Relaxed structures from a DFT study of atomic H adsorbed on α-cristobalite SiO2(101) with 2.4 OSiMe3 and 2.4 OH per nm²

They can include metastable forms and reference structures, such as a clean host or a free molecule. Learned potentials proposed many of the starting structures, and made any amorphous part.

A slab (C12H49O64Si36, net moment 1 μB), relaxed in r2SCAN+rVV10 with the first 40 atoms held:
161
Lattice="12.8567 0 0 -2.0524 12.6918 0 0 0 29" pbc="T T F"
H 7.08 2.814 5
H 3.353 5.987 5
H -0.375 9.16 5
H 8.755 12.333 5
H 1.73 0.184 5.474
H 10.859 3.357 5.474
H 7.132 6.53 5.474
H 3.405 9.703 5.474
O 5.86 1.102 6.332
O 2.133 4.275 6.332
O 11.262 7.448 6.332
O 7.535 10.621 6.332
Si 6.589 2.542 6.355
Si 2.862 5.715 6.355
Si -0.866 8.888 6.355
Si 8.264 12.061 6.355
Si 2.254 0.294 6.843
O 9.267 0.518 6.773
Si 11.383 3.467 6.843
O 5.539 3.691 6.773
Si 7.656 6.64 6.843
O 1.812 6.864 6.773
Si 3.929 9.813 6.843
O 10.941 10.037 6.773
O 0 2.816 6.898
O 9.129 5.989 6.898
O 5.402 9.162 6.898
O 1.675 12.335 6.898
Si 5.232 0.017 7.345
O 2.383 1.84 7.29
Si 1.505 3.19 7.345
O 11.512 5.013 7.29
Si 10.634 6.363 7.345
O 7.785 8.186 7.29
Si 6.907 9.536 7.345
O 4.058 11.358 7.29
O 7.806 2.577 7.414
O 4.078 5.75 7.414
O 0.351 8.923 7.414
O 9.48 12.096 7.414
Si 9.104 1.722 7.834
Si 5.376 4.891 7.846
Si 1.649 8.069 7.839
O 10.41 2.671 7.866
O 6.681 5.845 7.866
O 2.957 9.017 7.865
Si 10.777 11.235 7.854
O -0.774 12.19 7.865
O 5.281 0.636 8.836
O 10.675 7.003 8.827
O 6.932 10.148 8.848
O 1.519 3.803 8.85
O 8.882 1.122 9.309
O 5.178 4.286 9.329
O 1.438 7.485 9.325
O 10.585 10.641 9.344
O 9.599 5.075 10.214
O 2.122 11.411 10.238
Si 4.839 0.191 10.321
O 0.486 1.891 10.303
Si 10.244 6.556 10.316
O 5.87 8.234 10.277
Si 6.505 9.717 10.346
Si 1.121 3.375 10.359
O 11.095 0.574 10.652
Si 9.601 1.166 10.749
O 7.376 3.75 10.722
O 3.635 6.937 10.693
Si 5.867 4.316 10.79
Si 2.138 7.528 10.777
O -0.111 10.1 10.784
Si -1.62 10.671 10.828
O 3.73 1.221 10.88
O 9.135 7.574 10.896
O 5.401 10.738 10.942
O 0.022 4.382 10.989
O 6.108 0.242 11.314
Si 12.549 0.884 11.293
O 9.697 2.679 11.322
O 2.415 3.435 11.324
Si 8.871 4.065 11.252
O 11.528 6.599 11.287
Si 5.112 7.218 11.285
O 7.773 9.767 11.34
Si 1.388 10.427 11.3
O 5.931 5.829 11.366
O 2.207 9.033 11.375
O -1.552 12.184 11.404
O 8.724 0.257 11.74
Si 3.639 2.515 11.846
O 5.001 3.386 11.78
O 1.275 6.6 11.762
O 10.347 9.751 11.81
Si -0.089 5.74 11.866
Si 8.999 8.86 11.875
Si 5.317 12.076 11.851
O 12.444 1.486 12.796
O 8.901 4.671 12.755
O 5.081 7.784 12.804
O 1.421 11.067 12.792
H 12.069 2.365 12.909
H 8.435 5.496 12.923
H 1.081 11.959 12.917
H 4.604 8.601 12.995
O 3.394 1.999 13.348
O -0.312 5.415 13.425
O 8.727 8.344 13.365
H 0.022 8.502 13.44
O 5.142 11.712 13.406
H 7.672 2.159 13.646
H 11.185 8.223 13.845
H 5.986 1.748 13.963
H 3.3 9.635 14.079
H 3.877 4.969 14.168
C -0.654 8.151 14.225
H 9.901 0.384 14.276
H 6.374 9.861 14.308
C 6.996 1.704 14.375
H 0.934 3.63 14.396
H 6.853 6.061 14.39
H 2.259 6.827 14.519
H 5.25 3.995 14.688
Si -0.171 6.433 14.745
Si 5.465 12.647 14.755
Si 3.185 2.676 14.857
C 4.207 4.234 14.907
Si 8.087 8.141 14.879
H 0.842 1.992 15.044
H 8.452 5.645 15.049
C 1.369 2.946 15.126
C 7.625 6.352 15.111
H -0.557 8.85 15.06
C 6.548 9.158 15.122
C 7.293 12.658 15.119
H 5.669 8.515 15.197
H 7.027 2.329 15.272
C 1.592 6.526 15.331
H 7.698 11.668 15.331
H 1.96 5.589 15.744
H 10.555 5.65 15.734
H 3.423 11.803 15.846
H 4.171 4.715 15.887
H 9.671 9.716 15.934
H 3.332 0.473 15.967
H 9.543 0.6 15.988
H 6.628 9.729 16.048
H 4.857 1.348 16.131
C 3.775 1.458 16.13
H 1.184 3.349 16.125
C 11.597 5.685 16.055
H 7.175 6.239 16.102
H 1.666 7.289 16.112
H 10.247 8.062 16.132
C 9.357 8.687 16.127
C 4.472 11.892 16.135
H 11.915 4.659 16.253
H 4.832 10.891 16.372
H 11.647 6.24 16.994
H 4.52 12.493 17.046
H 3.472 1.792 17.126
H 8.918 8.656 17.128

A slab (C12H49O64Si36, net moment 1 μB), relaxed in r2SCAN+rVV10 with the first 40 atoms held:
161
Lattice="12.8567 0 0 -2.0524 12.6918 0 0 0 29" pbc="T T F"
H 7.08 2.814 5
H 3.353 5.987 5
H -0.375 9.16 5
H 8.755 12.333 5
H 1.73 0.184 5.474
H 10.859 3.357 5.474
H 7.132 6.53 5.474
H 3.405 9.703 5.474
O 5.86 1.102 6.332
O 2.133 4.275 6.332
O 11.262 7.448 6.332
O 7.535 10.621 6.332
Si 6.589 2.542 6.355
Si 2.862 5.715 6.355
Si -0.866 8.888 6.355
Si 8.264 12.061 6.355
Si 2.254 0.294 6.843
O 9.267 0.518 6.773
Si 11.383 3.467 6.843
O 5.539 3.691 6.773
Si 7.656 6.64 6.843
O 1.812 6.864 6.773
Si 3.929 9.813 6.843
O 10.941 10.037 6.773
O 0 2.816 6.898
O 9.129 5.989 6.898
O 5.402 9.162 6.898
O 1.675 12.335 6.898
Si 5.232 0.017 7.345
O 2.383 1.84 7.29
Si 1.505 3.19 7.345
O 11.512 5.013 7.29
Si 10.634 6.363 7.345
O 7.785 8.186 7.29
Si 6.907 9.536 7.345
O 4.058 11.358 7.29
O 7.806 2.577 7.414
O 4.078 5.75 7.414
O 0.351 8.923 7.414
O 9.48 12.096 7.414
Si 9.104 1.722 7.834
Si 5.377 4.891 7.847
Si 1.649 8.069 7.839
O 10.411 2.671 7.866
O 6.681 5.845 7.866
O 2.957 9.016 7.865
Si 10.778 11.235 7.853
O -0.774 12.19 7.865
O 5.282 0.633 8.836
O 1.52 3.803 8.85
O 10.676 7 8.828
O 6.936 10.15 8.847
O 8.879 1.123 9.309
O 5.18 4.296 9.334
O 1.431 7.486 9.324
O 10.586 10.637 9.343
O 9.593 5.077 10.219
O 2.103 11.416 10.238
Si 4.829 0.193 10.32
O 0.47 1.898 10.3
Si 10.239 6.558 10.316
O 5.863 8.233 10.261
Si 6.5 9.716 10.341
Si 1.112 3.38 10.357
O 11.086 0.572 10.661
O 7.366 3.764 10.743
O 3.626 6.933 10.683
Si 9.592 1.166 10.752
Si 5.857 4.327 10.803
Si 2.132 7.531 10.774
O -0.117 10.092 10.797
Si -1.624 10.671 10.827
O 3.725 1.232 10.87
O 9.13 7.581 10.886
O 5.391 10.735 10.932
O 0.013 4.393 10.978
O 6.094 0.235 11.319
Si 12.543 0.885 11.292
O 9.686 2.678 11.326
O 2.4 3.436 11.329
Si 8.868 4.07 11.262
O 11.518 6.605 11.295
Si 5.098 7.23 11.277
O 7.757 9.762 11.349
Si 1.383 10.427 11.305
O 5.912 5.839 11.386
O 2.211 9.037 11.368
O -1.551 12.188 11.393
O 8.711 0.256 11.738
Si 3.627 2.518 11.845
O 4.985 3.395 11.786
O 1.266 6.61 11.763
O 10.334 9.761 11.81
Si 5.306 12.069 11.848
Si -0.095 5.745 11.865
Si 8.992 8.86 11.874
O 12.447 1.481 12.798
O 8.912 4.675 12.765
O 5.048 7.834 12.783
O 1.427 11.061 12.798
H 12.067 2.356 12.92
H 8.453 5.503 12.936
H 4.666 8.707 12.913
H 1.065 11.942 12.935
O 3.381 1.99 13.343
O -0.313 5.409 13.422
O 8.73 8.334 13.362
O 5.137 11.69 13.4
H 0.025 8.501 13.457
H 7.65 2.139 13.635
H 11.186 8.22 13.852
H 5.967 1.722 13.96
H 3.865 4.944 14.192
C -0.654 8.144 14.236
H -1.396 11.371 14.173
H 9.889 0.36 14.265
H 6.402 9.878 14.32
C 6.978 1.683 14.368
H 0.919 3.609 14.403
H 6.854 6.055 14.396
H 2.257 6.802 14.538
H 5.236 3.967 14.713
Si -0.176 6.42 14.748
Si 5.453 12.628 14.75
Si 3.168 2.649 14.86
C 4.192 4.205 14.928
Si 8.092 8.135 14.879
H 0.824 1.966 15.039
C 1.352 2.919 15.128
H 8.45 5.637 15.057
C 7.626 6.348 15.115
H -0.56 8.836 15.077
C 6.553 9.152 15.119
C 7.281 12.651 15.116
H 5.669 8.515 15.159
H 7.011 2.309 15.264
C 1.584 6.502 15.344
H 7.69 11.668 15.35
H 10.544 5.632 15.719
H 1.941 5.559 15.754
H 3.421 11.755 15.831
H 3.301 0.432 15.941
H 4.151 4.68 15.911
H 9.681 9.711 15.925
H 9.529 0.612 15.971
C 11.584 5.669 16.048
H 4.833 1.294 16.114
C 3.752 1.413 16.116
H 1.167 3.315 16.13
H 7.175 6.24 16.107
H 1.659 7.259 16.131
H 10.248 8.055 16.138
C 9.361 8.684 16.125
H 6.621 9.699 16.06
C 4.463 11.871 16.131
H 11.902 4.643 16.247
H 4.843 10.882 16.387
H 11.625 6.221 16.989
H 4.489 12.487 17.032
H 3.452 1.735 17.117
H 8.919 8.664 17.125

A slab (C12H49O64Si36, net moment 1 μB), relaxed in r2SCAN+rVV10 with the first 40 atoms held:
161
Lattice="12.8567 0 0 -2.0524 12.6918 0 0 0 29" pbc="T T F"
H 7.08 2.814 5
H 3.353 5.987 5
H -0.375 9.16 5
H 8.755 12.333 5
H 1.73 0.184 5.474
H 10.859 3.357 5.474
H 7.132 6.53 5.474
H 3.405 9.703 5.474
O 5.86 1.102 6.332
O 2.133 4.275 6.332
O 11.262 7.448 6.332
O 7.535 10.621 6.332
Si 6.589 2.542 6.355
Si 2.862 5.715 6.355
Si -0.866 8.888 6.355
Si 8.264 12.061 6.355
Si 2.254 0.294 6.843
O 9.267 0.518 6.773
Si 11.383 3.467 6.843
O 5.539 3.691 6.773
Si 7.656 6.64 6.843
O 1.812 6.864 6.773
Si 3.929 9.813 6.843
O 10.941 10.037 6.773
O 0 2.816 6.898
O 9.129 5.989 6.898
O 5.402 9.162 6.898
O 1.675 12.335 6.898
Si 5.232 0.017 7.345
O 2.383 1.84 7.29
Si 1.505 3.19 7.345
O 11.512 5.013 7.29
Si 10.634 6.363 7.345
O 7.785 8.186 7.29
Si 6.907 9.536 7.345
O 4.058 11.358 7.29
O 7.806 2.577 7.414
O 4.078 5.75 7.414
O 0.351 8.923 7.414
O 9.48 12.096 7.414
Si 9.104 1.722 7.834
Si 5.377 4.891 7.847
Si 1.649 8.069 7.839
O 10.41 2.671 7.866
O 6.681 5.845 7.866
O 2.957 9.015 7.866
Si 10.778 11.235 7.854
O -0.774 12.19 7.865
O 5.282 0.634 8.837
O 10.676 7.001 8.828
O 6.936 10.15 8.847
O 1.521 3.801 8.85
O 8.88 1.122 9.309
O 5.181 4.296 9.335
O 1.428 7.484 9.322
O 10.587 10.64 9.345
O 9.604 5.07 10.217
O 2.118 11.407 10.236
Si 4.838 0.186 10.321
O 0.485 1.887 10.298
Si 10.247 6.552 10.316
O 5.876 8.226 10.263
Si 6.508 9.711 10.342
Si 1.121 3.37 10.357
O 11.093 0.575 10.653
O 7.372 3.768 10.737
O 3.632 6.934 10.668
Si 9.597 1.162 10.75
Si 5.86 4.325 10.802
Si 2.136 7.524 10.77
O -0.112 10.097 10.79
Si -1.621 10.669 10.829
O 3.731 1.218 10.88
O 9.138 7.569 10.898
O 5.398 10.724 10.941
O 0.019 4.377 10.984
O 6.108 0.231 11.314
Si 12.548 0.883 11.292
O 9.686 2.673 11.328
O 2.412 3.429 11.325
Si 8.873 4.067 11.26
O 11.531 6.597 11.288
Si 5.1 7.227 11.275
O 7.771 9.759 11.342
Si 1.389 10.422 11.3
O 5.909 5.834 11.393
O 2.209 9.028 11.37
O -1.553 12.182 11.405
O 8.723 0.245 11.736
Si 3.636 2.51 11.847
O 4.996 3.383 11.783
O 1.278 6.593 11.759
O 10.345 9.749 11.81
Si 5.316 12.064 11.849
Si -0.086 5.735 11.863
Si 8.999 8.855 11.876
O 12.447 1.488 12.793
O 8.918 4.674 12.762
O 5.036 7.835 12.779
O 1.434 11.055 12.794
H 12.068 2.364 12.907
H 8.464 5.505 12.931
H 4.658 8.711 12.902
H 1.082 11.94 12.935
O 3.39 1.99 13.347
O -0.306 5.403 13.421
O 8.728 8.337 13.365
H 0.012 8.489 13.43
O 5.144 11.692 13.403
H 7.668 2.136 13.636
H 11.18 8.205 13.849
H 5.983 1.731 13.962
H 3.874 4.951 14.18
C -0.656 8.137 14.221
H 9.904 0.312 14.266
H 6.403 9.88 14.336
C 6.994 1.685 14.369
H 0.933 3.616 14.407
H 6.869 6.046 14.398
H 2.266 6.807 14.522
H 5.248 3.978 14.699
Si -0.168 6.42 14.743
Si 5.459 12.628 14.754
Si 3.183 2.658 14.861
C 4.205 4.216 14.917
Si 8.093 8.134 14.883
H 0.838 1.976 15.05
C 1.368 2.928 15.134
H 8.469 5.639 15.058
C 7.639 6.343 15.118
H 5.666 8.501 15.145
H -0.553 8.837 15.054
C 6.548 9.142 15.124
C 7.286 12.64 15.128
H 7.031 2.312 15.265
C 1.594 6.513 15.333
H 2.021 9.862 15.312
H 7.678 11.66 15.399
H 10.557 5.634 15.728
H 1.957 5.578 15.756
H 3.417 11.775 15.835
H 3.346 0.442 15.946
H 4.167 4.695 15.898
H 9.673 9.719 15.93
H 9.538 0.629 15.96
H 4.86 1.332 16.13
C 3.777 1.431 16.123
H 1.186 3.328 16.135
C 11.599 5.673 16.051
H 7.19 6.231 16.11
H 1.666 7.281 16.109
H 10.253 8.067 16.136
C 9.361 8.69 16.127
H 6.606 9.674 16.075
C 4.463 11.876 16.132
H 11.918 4.648 16.253
H 4.829 10.879 16.38
H 11.645 6.23 16.989
H 4.499 12.484 17.039
H 3.464 1.75 17.121
H 8.922 8.662 17.128

A slab (C12H49O64Si36, net moment 1 μB), relaxed in r2SCAN+rVV10 with the first 40 atoms held:
161
Lattice="12.8567 0 0 -2.0524 12.6918 0 0 0 29" pbc="T T F"
H 7.08 2.814 5
H 3.353 5.987 5
H -0.375 9.16 5
H 8.755 12.333 5
H 1.73 0.184 5.474
H 10.859 3.357 5.474
H 7.132 6.53 5.474
H 3.405 9.703 5.474
O 5.86 1.102 6.332
O 2.133 4.275 6.332
O 11.262 7.448 6.332
O 7.535 10.621 6.332
Si 6.589 2.542 6.355
Si 2.862 5.715 6.355
Si -0.866 8.888 6.355
Si 8.264 12.061 6.355
Si 2.254 0.294 6.843
O 9.267 0.518 6.773
Si 11.383 3.467 6.843
O 5.539 3.691 6.773
Si 7.656 6.64 6.843
O 1.812 6.864 6.773
Si 3.929 9.813 6.843
O 10.941 10.037 6.773
O 0 2.816 6.898
O 9.129 5.989 6.898
O 5.402 9.162 6.898
O 1.675 12.335 6.898
Si 5.232 0.017 7.345
O 2.383 1.84 7.29
Si 1.505 3.19 7.345
O 11.512 5.013 7.29
Si 10.634 6.363 7.345
O 7.785 8.186 7.29
Si 6.907 9.536 7.345
O 4.058 11.358 7.29
O 7.806 2.577 7.414
O 4.078 5.75 7.414
O 0.351 8.923 7.414
O 9.48 12.096 7.414
Si 9.104 1.723 7.834
Si 5.376 4.891 7.848
Si 1.649 8.069 7.84
O 10.411 2.671 7.866
O 6.681 5.844 7.866
O 2.957 9.016 7.865
Si 10.778 11.235 7.854
O -0.774 12.19 7.865
O 5.28 0.634 8.836
O 1.522 3.803 8.849
O 10.677 7 8.828
O 6.933 10.147 8.848
O 8.876 1.126 9.309
O 5.179 4.297 9.336
O 1.43 7.487 9.325
O 10.585 10.641 9.344
O 9.582 5.08 10.215
O 2.103 11.417 10.24
Si 4.826 0.195 10.32
O 0.468 1.896 10.294
Si 10.233 6.558 10.314
O 5.854 8.237 10.269
Si 6.496 9.719 10.344
Si 1.108 3.378 10.354
O 11.082 0.575 10.658
O 3.62 6.934 10.694
Si 9.589 1.171 10.752
O 7.36 3.763 10.752
Si 5.851 4.329 10.806
Si 2.125 7.532 10.779
O -0.12 10.099 10.799
Si -1.628 10.675 10.831
O 3.721 1.234 10.867
O 9.125 7.585 10.878
O 5.391 10.741 10.935
O 0.007 4.394 10.965
O 6.092 0.242 11.318
Si 12.538 0.888 11.29
O 9.684 2.683 11.326
O 2.391 3.436 11.332
Si 8.863 4.073 11.263
O 11.508 6.602 11.297
Si 5.093 7.232 11.285
Si 1.38 10.43 11.308
O 5.908 5.841 11.389
O 2.203 9.038 11.374
O 7.754 9.763 11.352
O -1.559 12.19 11.401
O 8.708 0.263 11.74
Si 3.62 2.518 11.845
O 4.976 3.398 11.788
O 1.255 6.61 11.765
O 10.331 9.76 11.811
Si 5.303 12.077 11.849
Si -0.103 5.741 11.86
Si 8.99 8.859 11.872
O 12.44 1.494 12.792
O 8.913 4.683 12.765
O 5.046 7.832 12.793
O 1.423 11.067 12.8
H 12.057 2.369 12.906
H 8.456 5.512 12.934
H 4.656 8.702 12.925
H 1.079 11.957 12.929
O 3.371 1.984 13.341
O -0.321 5.386 13.413
O 8.731 8.32 13.357
O 5.13 11.704 13.402
H 0.004 8.47 13.482
H 7.6 2.151 13.625
H 11.159 8.189 13.852
H 5.924 1.721 13.967
H 3.826 4.941 14.216
C -0.687 8.109 14.249
H 9.858 0.453 14.275
H 6.783 6.087 14.337
H 6.434 9.91 14.275
C 6.939 1.693 14.366
H 0.897 3.588 14.406
H 2.212 6.791 14.594
H 5.207 3.972 14.726
Si -0.218 6.382 14.753
Si 5.436 12.646 14.75
Si 3.148 2.633 14.861
C 4.16 4.196 14.942
Si 8.071 8.128 14.866
H 0.804 1.943 15.034
C 9.316 0.009 15.114
C 1.331 2.895 15.128
H 8.343 5.619 15.053
C 7.54 6.356 15.081
H -0.604 8.795 15.096
C 6.575 9.206 15.094
H 5.67 8.599 15.17
H 6.974 2.323 15.259
H 7.701 11.724 15.315
C 1.53 6.469 15.386
H 10.487 5.566 15.661
H 1.894 5.524 15.786
H 3.416 11.746 15.833
H 3.299 0.41 15.93
H 4.113 4.658 15.932
H 9.496 0.641 15.989
C 11.518 5.601 16.015
H 4.368 7.111 16.041
H 9.685 9.641 15.963
H 6.672 9.779 16.018
H 4.817 1.291 16.125
C 3.734 1.395 16.115
H 1.145 3.287 16.131
H 7.052 6.266 16.058
H 10.212 7.967 16.146
C 9.34 8.617 16.136
C 4.458 11.875 16.132
H 11.837 4.572 16.197
H 1.582 7.215 16.184
H 4.85 10.891 16.389
H 11.535 6.132 16.97
H 4.476 12.491 17.034
H 3.419 1.709 17.114
H 8.884 8.584 17.129

A slab (C12H49O64Si36, net moment 1 μB), relaxed in r2SCAN+rVV10 with the first 40 atoms held:
161
Lattice="12.8567 0 0 -2.0524 12.6918 0 0 0 29" pbc="T T F"
H 7.08 2.814 5
H 3.353 5.987 5
H -0.375 9.16 5
H 8.755 12.333 5
H 1.73 0.184 5.474
H 10.859 3.357 5.474
H 7.132 6.53 5.474
H 3.405 9.703 5.474
O 5.86 1.102 6.332
O 2.133 4.275 6.332
O 11.262 7.448 6.332
O 7.535 10.621 6.332
Si 6.589 2.542 6.355
Si 2.862 5.715 6.355
Si -0.866 8.888 6.355
Si 8.264 12.061 6.355
Si 2.254 0.294 6.843
O 9.267 0.518 6.773
Si 11.383 3.467 6.843
O 5.539 3.691 6.773
Si 7.656 6.64 6.843
O 1.812 6.864 6.773
Si 3.929 9.813 6.843
O 10.941 10.037 6.773
O 0 2.816 6.898
O 9.129 5.989 6.898
O 5.402 9.162 6.898
O 1.675 12.335 6.898
Si 5.232 0.017 7.345
O 2.383 1.84 7.29
Si 1.505 3.19 7.345
O 11.512 5.013 7.29
Si 10.634 6.363 7.345
O 7.785 8.186 7.29
Si 6.907 9.536 7.345
O 4.058 11.358 7.29
O 7.806 2.577 7.414
O 4.078 5.75 7.414
O 0.351 8.923 7.414
O 9.48 12.096 7.414
Si 9.104 1.722 7.834
Si 5.376 4.891 7.846
Si 1.649 8.069 7.839
O 10.411 2.671 7.866
O 6.681 5.845 7.866
O 2.957 9.016 7.865
Si 10.778 11.235 7.854
O -0.774 12.19 7.865
O 5.281 0.636 8.836
O 1.522 3.803 8.85
O 10.676 7.003 8.827
O 6.93 10.148 8.848
O 8.883 1.123 9.309
O 5.179 4.287 9.329
O 1.438 7.484 9.325
O 10.585 10.64 9.344
O 9.604 5.071 10.211
O 2.125 11.407 10.237
Si 4.842 0.188 10.321
O 0.492 1.887 10.3
Si 10.247 6.553 10.316
O 5.874 8.23 10.277
Si 6.507 9.715 10.347
Si 1.125 3.372 10.358
O 11.099 0.575 10.648
Si 9.604 1.165 10.748
O 7.379 3.752 10.721
O 3.636 6.936 10.689
Si 5.869 4.315 10.79
Si 2.139 7.526 10.776
O -0.109 10.098 10.78
Si -1.618 10.669 10.826
O 3.732 1.215 10.884
O 9.138 7.569 10.9
O 5.403 10.732 10.949
O 0.024 4.378 10.988
O 6.112 0.239 11.312
Si 12.553 0.882 11.291
O 9.697 2.676 11.324
O 2.419 3.432 11.323
Si 8.875 4.065 11.251
O 11.532 6.596 11.286
Si 5.112 7.217 11.284
O 7.778 9.765 11.338
Si 1.389 10.425 11.298
O 5.93 5.827 11.369
O 2.207 9.031 11.375
O -1.55 12.181 11.403
O 8.73 0.252 11.738
Si 3.643 2.512 11.846
O 5.005 3.381 11.778
O 1.278 6.597 11.762
O 10.351 9.747 11.809
Si -0.086 5.736 11.865
Si 9.002 8.858 11.875
Si 5.32 12.074 11.852
O 12.449 1.486 12.793
O 8.906 4.675 12.753
O 5.077 7.786 12.802
O 1.42 11.065 12.79
H 12.07 2.363 12.906
H 8.441 5.5 12.918
H 1.08 11.957 12.914
H 4.604 8.606 12.989
O 3.398 1.998 13.349
O -0.308 5.407 13.423
O 8.73 8.346 13.367
H 0.012 8.495 13.447
O 5.146 11.721 13.41
H 7.686 2.168 13.635
H 11.175 8.21 13.85
H 6.001 1.763 13.965
H 3.332 9.681 14.047
H 3.865 4.974 14.149
C -0.664 8.14 14.231
H 9.913 0.396 14.268
H 6.371 9.86 14.302
C 7.013 1.718 14.37
H 0.932 3.62 14.399
H 6.843 6.062 14.37
H 2.252 6.822 14.541
H 5.245 4.011 14.673
Si -0.178 6.421 14.748
Si 5.478 12.66 14.753
Si 3.189 2.682 14.856
C 4.201 4.246 14.892
Si 8.081 8.136 14.877
H 0.851 1.981 15.045
H 8.434 5.639 15.043
C 1.372 2.938 15.128
C 7.609 6.348 15.098
H -0.57 8.838 15.068
C 6.546 9.161 15.12
C 7.307 12.665 15.109
H 5.666 8.522 15.203
H 7.052 2.347 15.264
C 1.58 6.515 15.347
H 7.711 11.672 15.31
H 10.542 5.627 15.715
H 1.947 5.576 15.755
H 4.165 4.735 15.869
H 3.439 11.825 15.855
H 3.354 0.487 15.983
H 9.564 0.598 15.983
C 11.582 5.664 16.046
H 6.634 9.738 16.042
H 9.663 9.698 15.953
H 4.876 1.372 16.13
C 3.793 1.477 16.134
H 1.185 3.339 16.127
H 7.15 6.237 16.085
H 1.648 7.273 16.134
H 10.234 8.04 16.139
C 9.346 8.668 16.135
C 4.489 11.914 16.141
H 11.901 4.638 16.242
H 4.849 10.915 16.384
H 11.621 6.215 16.988
H 4.54 12.522 17.047
H 3.494 1.817 17.129
H 8.901 8.629 17.133

A slab (C12H49O64Si36, net moment 1 μB), relaxed in r2SCAN+rVV10 with the first 40 atoms held:
161
Lattice="12.8567 0 0 -2.0524 12.6918 0 0 0 29" pbc="T T F"
H 7.08 2.814 5
H 3.353 5.987 5
H -0.375 9.16 5
H 8.755 12.333 5
H 1.73 0.184 5.474
H 10.859 3.357 5.474
H 7.132 6.53 5.474
H 3.405 9.703 5.474
O 5.86 1.102 6.332
O 2.133 4.275 6.332
O 11.262 7.448 6.332
O 7.535 10.621 6.332
Si 6.589 2.542 6.355
Si 2.862 5.715 6.355
Si -0.866 8.888 6.355
Si 8.264 12.061 6.355
Si 2.254 0.294 6.843
O 9.267 0.518 6.773
Si 11.383 3.467 6.843
O 5.539 3.691 6.773
Si 7.656 6.64 6.843
O 1.812 6.864 6.773
Si 3.929 9.813 6.843
O 10.941 10.037 6.773
O 0 2.816 6.898
O 9.129 5.989 6.898
O 5.402 9.162 6.898
O 1.675 12.335 6.898
Si 5.232 0.017 7.345
O 2.383 1.84 7.29
Si 1.505 3.19 7.345
O 11.512 5.013 7.29
Si 10.634 6.363 7.345
O 7.785 8.186 7.29
Si 6.907 9.536 7.345
O 4.058 11.358 7.29
O 7.806 2.577 7.414
O 4.078 5.75 7.414
O 0.351 8.923 7.414
O 9.48 12.096 7.414
Si 9.103 1.721 7.842
Si 5.376 4.892 7.849
Si 1.647 8.069 7.837
O 10.41 2.67 7.867
O 6.682 5.844 7.866
O 2.957 9.014 7.866
Si 10.778 11.236 7.851
O -0.773 12.19 7.865
O 5.262 0.645 8.831
O 1.535 3.809 8.845
O 10.672 6.988 8.833
O 6.963 10.142 8.846
O 8.877 1.132 9.324
O 5.176 4.31 9.342
O 1.412 7.489 9.32
O 10.588 10.642 9.341
O 2.09 11.431 10.239
Si 4.805 0.213 10.316
O 0.422 1.923 10.264
Si 1.09 3.393 10.343
O 9.567 5.099 10.27
Si 10.227 6.576 10.328
O 5.853 8.243 10.262
Si 6.498 9.724 10.335
O 11.057 0.582 10.707
O 3.61 6.936 10.658
Si 9.562 1.178 10.784
O 7.34 3.784 10.778
Si 5.83 4.347 10.82
Si 2.119 7.537 10.766
O -0.124 10.109 10.816
Si -1.626 10.7 10.825
O 3.7 1.249 10.87
O -0.004 4.429 10.929
O 9.131 7.626 10.873
O 5.383 10.771 10.856
O 6.078 0.269 11.301
Si 12.53 0.912 11.286
O 2.354 3.431 11.349
Si 8.838 4.087 11.306
O 11.506 6.632 11.308
Si 5.071 7.249 11.273
Si 1.384 10.434 11.306
O 9.652 2.691 11.356
O 5.884 5.86 11.409
O 2.216 9.046 11.351
O 7.73 9.771 11.377
O -1.546 12.224 11.37
O 8.674 0.268 11.772
O 4.944 3.417 11.793
O 1.255 6.628 11.768
O 10.32 9.812 11.815
Si 5.273 12.071 11.814
Si 3.595 2.526 11.857
Si -0.105 5.757 11.851
Si 8.992 8.89 11.878
O 12.486 1.524 12.786
O 8.87 4.682 12.815
O 4.973 7.888 12.766
O 1.454 11.052 12.805
H 12.078 2.385 12.921
H 4.479 8.71 12.851
H 8.418 5.514 12.984
H 0.986 11.874 12.987
O 5.02 11.59 13.325
O 3.362 1.996 13.358
O -0.314 5.368 13.395
O 8.785 8.345 13.368
H 0.009 8.457 13.548
H 7.673 1.898 13.903
H 11.153 8.154 13.857
H 5.919 1.675 13.97
H 3.856 4.961 14.178
H -1.707 11.002 14.216
H -0.898 12.578 14.192
H 6.626 6.369 14.273
C -0.705 8.068 14.281
H 0.9 3.638 14.387
H 6.038 9.48 14.353
C 6.855 1.495 14.507
H 2.192 6.772 14.636
H 5.221 3.984 14.712
Si -0.235 6.335 14.758
C -1.129 11.71 14.808
Si 5.069 12.357 14.801
Si 3.143 2.676 14.867
C 4.177 4.226 14.92
Si 8.115 8.252 14.883
H 7.29 10.568 14.958
H 0.795 2.009 15.054
C 1.328 2.959 15.124
H 8.08 5.756 15.097
C 7.347 6.566 15.071
C 6.842 9.577 15.078
H -0.214 11.228 15.147
H -0.652 8.726 15.152
H 2.806 11.54 15.309
H 6.836 2.054 15.444
C 1.503 6.444 15.418
H 10.458 5.482 15.597
H -1.714 12.037 15.666
H 1.88 5.513 15.833
C 3.773 11.478 15.818
H 4.134 4.71 15.899
H 4.039 10.422 15.9
C 11.482 5.51 15.975
H 6.792 6.521 16.012
H 9.902 9.513 16.032
H 3.179 0.515 16.069
H 1.146 3.372 16.119
H 11.802 4.477 16.126
H 6.411 9.535 16.082
H 4.761 1.295 16.179
C 3.688 1.475 16.175
H 1.527 7.199 16.21
H 10.186 7.779 16.206
C 9.415 8.546 16.179
H 3.67 11.885 16.824
H 11.477 6.005 16.949
H 3.414 1.88 17.154
H 8.929 8.566 17.159
